Relaxed structures from a DFT study of MoI2 adsorbed on Mo/Si-terminated tetragonal MoSi2(110)

They can include metastable forms and reference structures, such as a clean host or a free molecule. Learned potentials proposed many of the starting structures, and made any amorphous part.

A slab (I2Mo29Si56), relaxed in rev-vdW-DF2 with the first 42 atoms held:
87
Lattice="12.0174 0 0 -6.0044 10.4182 0 0 0 22.5" pbc="T T F"
Si 10.746 0.245 6
Mo 8.155 0.744 6
Si 5.564 1.243 6
Si 3.021 1.733 6
Mo 0.43 2.232 6
Si 9.857 2.732 6
Si 7.314 3.222 6
Mo 4.723 3.721 6
Si 2.132 4.22 6
Si -0.411 4.71 6
Mo -3.002 5.209 6
Si 6.424 5.708 6
Si 3.881 6.198 6
Mo 1.29 6.697 6
Si -1.301 7.197 6
Si -3.844 7.686 6
Mo 5.583 8.186 6
Si 2.992 8.685 6
Si 0.449 9.175 6
Mo -2.142 9.674 6
Si -4.733 10.173 6
Mo 0 0 8.274
Si 9.426 0.499 8.274
Si 6.884 0.989 8.274
Mo 4.293 1.488 8.274
Si 1.702 1.988 8.274
Si -0.841 2.477 8.274
Mo 8.585 2.977 8.274
Si 5.994 3.476 8.274
Si 3.451 3.966 8.274
Mo 0.86 4.465 8.274
Si -1.731 4.964 8.274
Si 7.744 5.454 8.274
Mo 5.153 5.953 8.274
Si 2.562 6.452 8.274
Si 0.019 6.942 8.274
Mo -2.572 7.441 8.274
Si 6.854 7.941 8.274
Si 4.312 8.431 8.274
Mo 1.721 8.93 8.274
Si -0.871 9.429 8.274
Si -3.413 9.919 8.274
Mo 8.155 0.743 10.495
Mo 0.433 2.238 10.521
Mo 4.718 3.723 10.505
Mo 5.585 8.179 10.518
Mo -2.144 9.673 10.515
Si 10.744 0.24 10.561
Si 5.564 1.251 10.556
Si 3.016 1.734 10.559
Si 9.853 2.719 10.562
Si 7.304 3.216 10.554
Si 2.131 4.221 10.576
Si -0.417 4.713 10.61
Mo -3.001 5.223 10.555
Si 6.422 5.703 10.564
Si 3.876 6.197 10.569
Mo 1.285 6.692 10.557
Si -1.296 7.196 10.604
Si -3.843 7.692 10.55
Si 3 8.689 10.557
Si 0.447 9.183 10.557
Si -4.73 10.174 10.56
Mo 4.282 1.484 12.707
Mo 8.544 2.927 12.699
Mo 5.154 5.944 12.712
Mo 1.743 8.983 12.698
Mo -5.993 10.412 12.707
Si 9.416 0.514 12.809
Si 6.889 0.974 12.799
Si 1.689 1.995 12.816
Si -0.818 2.405 12.822
Si 5.958 3.473 12.811
Si 3.464 3.944 12.808
Mo 0.846 4.444 12.794
Si 7.709 5.406 12.833
Si 2.604 6.485 12.847
Mo -2.572 7.428 12.815
Si 6.837 7.939 12.815
Si 4.346 8.434 12.831
Si -0.872 9.496 12.809
Si -3.397 9.931 12.805
Si -1.8 4.741 12.874
Si 0.186 7.081 12.948
Mo -1.193 6.182 14.621
I 0.749 4.532 15.659
I -3.068 7.803 15.729

A slab (I2Mo29Si56), relaxed in rev-vdW-DF2 with the first 42 atoms held:
87
Lattice="12.0174 0 0 -6.0044 10.4182 0 0 0 22.5" pbc="T T F"
Si 10.746 0.245 6
Mo 8.155 0.744 6
Si 5.564 1.243 6
Si 3.021 1.733 6
Mo 0.43 2.232 6
Si 9.857 2.732 6
Si 7.314 3.222 6
Mo 4.723 3.721 6
Si 2.132 4.22 6
Si -0.411 4.71 6
Mo -3.002 5.209 6
Si 6.424 5.708 6
Si 3.881 6.198 6
Mo 1.29 6.697 6
Si -1.301 7.197 6
Si -3.844 7.686 6
Mo 5.583 8.186 6
Si 2.992 8.685 6
Si 0.449 9.175 6
Mo -2.142 9.674 6
Si -4.733 10.173 6
Mo 0 0 8.274
Si 9.426 0.499 8.274
Si 6.884 0.989 8.274
Mo 4.293 1.488 8.274
Si 1.702 1.988 8.274
Si -0.841 2.477 8.274
Mo 8.585 2.977 8.274
Si 5.994 3.476 8.274
Si 3.451 3.966 8.274
Mo 0.86 4.465 8.274
Si -1.731 4.964 8.274
Si 7.744 5.454 8.274
Mo 5.153 5.953 8.274
Si 2.562 6.452 8.274
Si 0.019 6.942 8.274
Mo -2.572 7.441 8.274
Si 6.854 7.941 8.274
Si 4.312 8.431 8.274
Mo 1.721 8.93 8.274
Si -0.871 9.429 8.274
Si -3.413 9.919 8.274
Mo 8.159 0.744 10.52
Mo 0.433 2.213 10.535
Mo 4.73 3.743 10.541
Mo -2.998 5.212 10.541
Mo 1.291 6.694 10.527
Si -3.768 7.673 10.477
Mo 5.521 8.196 10.456
Mo -2.141 9.671 10.544
Si 10.737 0.249 10.582
Si 5.568 1.25 10.572
Si 3.031 1.741 10.579
Si 9.866 2.73 10.572
Si 7.321 3.215 10.583
Si 2.135 4.216 10.575
Si -0.407 4.699 10.58
Si 6.438 5.683 10.596
Si 3.872 6.196 10.584
Si -1.265 7.188 10.565
Si 2.97 8.687 10.564
Si 0.446 9.182 10.574
Si -4.711 10.194 10.596
Si 6.819 7.946 12.352
Mo 4.312 1.512 12.726
Mo 8.614 2.968 12.728
Mo 0.867 4.446 12.728
Mo 1.711 8.928 12.724
Si 9.406 0.503 12.844
Si 6.924 0.986 12.834
Si 1.705 2.002 12.844
Si -0.799 2.443 12.835
Si 5.999 3.467 12.846
Si 3.499 3.975 12.846
Mo 5.202 6.004 12.818
Si 2.528 6.444 12.847
Mo -2.625 7.454 12.755
Si 4.248 8.437 12.829
Mo 6.038 10.356 12.811
Si -1.721 4.977 12.852
Si 0.028 6.94 12.857
Si -0.887 9.431 12.854
Si 7.828 5.393 12.99
Si -3.319 9.959 12.998
Mo 7.439 7.857 14.459
I 5.64 6.099 15.692
I -5.618 10.15 15.687

A slab (I2Mo29Si56), relaxed in rev-vdW-DF2 with the first 42 atoms held:
87
Lattice="12.0174 0 0 -6.0044 10.4182 0 0 0 22.5" pbc="T T F"
Si 10.746 0.245 6
Mo 8.155 0.744 6
Si 5.564 1.243 6
Si 3.021 1.733 6
Mo 0.43 2.232 6
Si 9.857 2.732 6
Si 7.314 3.222 6
Mo 4.723 3.721 6
Si 2.132 4.22 6
Si -0.411 4.71 6
Mo -3.002 5.209 6
Si 6.424 5.708 6
Si 3.881 6.198 6
Mo 1.29 6.697 6
Si -1.301 7.197 6
Si -3.844 7.686 6
Mo 5.583 8.186 6
Si 2.992 8.685 6
Si 0.449 9.175 6
Mo -2.142 9.674 6
Si -4.733 10.173 6
Mo 0 0 8.274
Si 9.426 0.499 8.274
Si 6.884 0.989 8.274
Mo 4.293 1.488 8.274
Si 1.702 1.988 8.274
Si -0.841 2.477 8.274
Mo 8.585 2.977 8.274
Si 5.994 3.476 8.274
Si 3.451 3.966 8.274
Mo 0.86 4.465 8.274
Si -1.731 4.964 8.274
Si 7.744 5.454 8.274
Mo 5.153 5.953 8.274
Si 2.562 6.452 8.274
Si 0.019 6.942 8.274
Mo -2.572 7.441 8.274
Si 6.854 7.941 8.274
Si 4.312 8.431 8.274
Mo 1.721 8.93 8.274
Si -0.871 9.429 8.274
Si -3.413 9.919 8.274
Mo 8.158 0.754 10.529
Mo 0.435 2.226 10.507
Mo 4.718 3.717 10.507
Mo 1.291 6.696 10.512
Mo 5.579 8.183 10.512
Mo -2.144 9.668 10.511
Si 10.745 0.244 10.565
Si 5.568 1.242 10.559
Si 3.018 1.728 10.56
Si 9.861 2.741 10.576
Si 7.313 3.233 10.578
Si 2.142 4.213 10.558
Si -0.408 4.705 10.563
Mo 9.014 5.205 10.567
Si 6.418 5.704 10.563
Si 3.868 6.198 10.558
Si -1.3 7.192 10.59
Si -3.845 7.682 10.589
Si 2.992 8.684 10.568
Si 0.444 9.173 10.564
Si -4.729 10.165 10.563
Mo 4.291 1.466 12.701
Mo 0.876 4.442 12.697
Mo 5.126 5.943 12.701
Mo 1.72 8.943 12.714
Mo 6.015 10.41 12.711
Si 9.417 0.472 12.813
Si 6.886 0.955 12.818
Si 1.687 1.978 12.822
Si -0.787 2.446 12.808
Mo 8.584 2.97 12.813
Si 5.929 3.462 12.815
Si 3.473 3.943 12.832
Si 2.525 6.448 12.836
Si 0.082 6.946 12.829
Mo -2.572 7.443 12.795
Si 6.799 7.961 12.823
Si 4.331 8.417 12.825
Si -0.906 9.437 12.806
Si -3.38 9.917 12.805
Si -1.595 4.973 12.896
Si 7.618 5.508 12.896
Mo 8.932 4.781 14.737
I 8.484 2.307 15.729
I -2.624 7.302 15.651

A slab (I2Mo29Si56), relaxed in rev-vdW-DF2 with the first 42 atoms held:
87
Lattice="12.0174 0 0 -6.0044 10.4182 0 0 0 22.5" pbc="T T F"
Si 10.746 0.245 6
Mo 8.155 0.744 6
Si 5.564 1.243 6
Si 3.021 1.733 6
Mo 0.43 2.232 6
Si 9.857 2.732 6
Si 7.314 3.222 6
Mo 4.723 3.721 6
Si 2.132 4.22 6
Si -0.411 4.71 6
Mo -3.002 5.209 6
Si 6.424 5.708 6
Si 3.881 6.198 6
Mo 1.29 6.697 6
Si -1.301 7.197 6
Si -3.844 7.686 6
Mo 5.583 8.186 6
Si 2.992 8.685 6
Si 0.449 9.175 6
Mo -2.142 9.674 6
Si -4.733 10.173 6
Mo 0 0 8.274
Si 9.426 0.499 8.274
Si 6.884 0.989 8.274
Mo 4.293 1.488 8.274
Si 1.702 1.988 8.274
Si -0.841 2.477 8.274
Mo 8.585 2.977 8.274
Si 5.994 3.476 8.274
Si 3.451 3.966 8.274
Mo 0.86 4.465 8.274
Si -1.731 4.964 8.274
Si 7.744 5.454 8.274
Mo 5.153 5.953 8.274
Si 2.562 6.452 8.274
Si 0.019 6.942 8.274
Mo -2.572 7.441 8.274
Si 6.854 7.941 8.274
Si 4.312 8.431 8.274
Mo 1.721 8.93 8.274
Si -0.871 9.429 8.274
Si -3.413 9.919 8.274
Mo 8.163 0.749 10.521
Mo 4.727 3.723 10.519
Mo -3.001 5.221 10.533
Mo 1.282 6.709 10.517
Mo 5.572 8.193 10.53
Mo -2.117 9.665 10.494
Si -4.788 10.207 10.458
Si 10.731 0.245 10.604
Si 5.579 1.25 10.551
Si 3.016 1.749 10.614
Mo 0.435 2.218 10.555
Si 9.863 2.733 10.572
Si 7.309 3.226 10.588
Si 2.131 4.225 10.574
Si -0.408 4.714 10.571
Si 6.419 5.696 10.572
Si 3.867 6.201 10.557
Si -1.291 7.196 10.592
Si -3.858 7.644 10.553
Si 2.985 8.687 10.569
Si 0.449 9.184 10.572
Si -3.616 9.66 12.407
Mo 8.604 2.982 12.721
Mo 0.858 4.477 12.727
Mo 5.117 5.935 12.705
Mo 1.712 8.962 12.721
Si 9.404 0.504 12.837
Si 6.894 1.017 12.819
Mo 4.254 1.467 12.786
Si -0.806 2.49 12.847
Si 3.465 3.967 12.833
Si -1.751 4.971 12.825
Si 7.765 5.415 12.847
Si 2.528 6.482 12.819
Mo -2.567 7.471 12.816
Si 4.306 8.435 12.832
Mo -5.961 10.372 12.816
Si 5.929 3.468 12.881
Si 0.058 6.966 12.851
Si 6.743 7.826 12.879
Si -0.89 9.486 12.9
Si 1.715 2.071 13.013
Mo 2.842 0.073 14.439
I 0.283 0.221 15.681
I -2.545 8.034 15.706

A slab (I2Mo29Si56), relaxed in rev-vdW-DF2 with the first 42 atoms held:
87
Lattice="12.0174 0 0 -6.0044 10.4182 0 0 0 22.5" pbc="T T F"
Si 10.746 0.245 6
Mo 8.155 0.744 6
Si 5.564 1.243 6
Si 3.021 1.733 6
Mo 0.43 2.232 6
Si 9.857 2.732 6
Si 7.314 3.222 6
Mo 4.723 3.721 6
Si 2.132 4.22 6
Si -0.411 4.71 6
Mo -3.002 5.209 6
Si 6.424 5.708 6
Si 3.881 6.198 6
Mo 1.29 6.697 6
Si -1.301 7.197 6
Si -3.844 7.686 6
Mo 5.583 8.186 6
Si 2.992 8.685 6
Si 0.449 9.175 6
Mo -2.142 9.674 6
Si -4.733 10.173 6
Mo 0 0 8.274
Si 9.426 0.499 8.274
Si 6.884 0.989 8.274
Mo 4.293 1.488 8.274
Si 1.702 1.988 8.274
Si -0.841 2.477 8.274
Mo 8.585 2.977 8.274
Si 5.994 3.476 8.274
Si 3.451 3.966 8.274
Mo 0.86 4.465 8.274
Si -1.731 4.964 8.274
Si 7.744 5.454 8.274
Mo 5.153 5.953 8.274
Si 2.562 6.452 8.274
Si 0.019 6.942 8.274
Mo -2.572 7.441 8.274
Si 6.854 7.941 8.274
Si 4.312 8.431 8.274
Mo 1.721 8.93 8.274
Si -0.871 9.429 8.274
Si -3.413 9.919 8.274
Mo 8.152 0.729 10.534
Mo 0.428 2.222 10.533
Mo 4.719 3.706 10.524
Mo -3.002 5.213 10.501
Mo 1.293 6.706 10.531
Mo 5.591 8.188 10.517
Mo -2.149 9.677 10.523
Si 10.759 0.236 10.553
Si 5.547 1.239 10.552
Si 3.005 1.735 10.584
Si 9.853 2.743 10.576
Si 7.32 3.231 10.574
Si 2.134 4.215 10.575
Si -0.411 4.711 10.561
Si 6.427 5.709 10.555
Si 3.875 6.189 10.576
Si -1.296 7.19 10.576
Si -3.845 7.684 10.568
Si 2.998 8.676 10.552
Si 0.441 9.17 10.552
Si -4.721 10.168 10.581
Mo 0.859 4.473 12.714
Mo 5.161 5.95 12.705
Mo -2.576 7.429 12.714
Si 9.487 0.574 12.758
Si 6.852 1.076 12.756
Mo 4.324 1.461 12.756
Si -0.797 2.508 12.839
Mo 8.583 2.981 12.758
Si 5.966 3.512 12.824
Si 3.49 3.955 12.849
Si -1.751 4.97 12.79
Si 7.762 5.455 12.797
Si 6.825 7.937 12.842
Si 4.329 8.383 12.79
Mo 1.732 8.981 12.828
Si -0.907 9.39 12.801
Mo 5.971 10.403 12.753
Si 1.657 1.99 12.869
Si 2.53 6.458 12.871
Si 0.06 6.943 12.866
Si -3.385 9.89 12.861
Mo 8.038 0.146 14.73
I 10.672 0.023 15.576
I 5.55 1.032 15.571
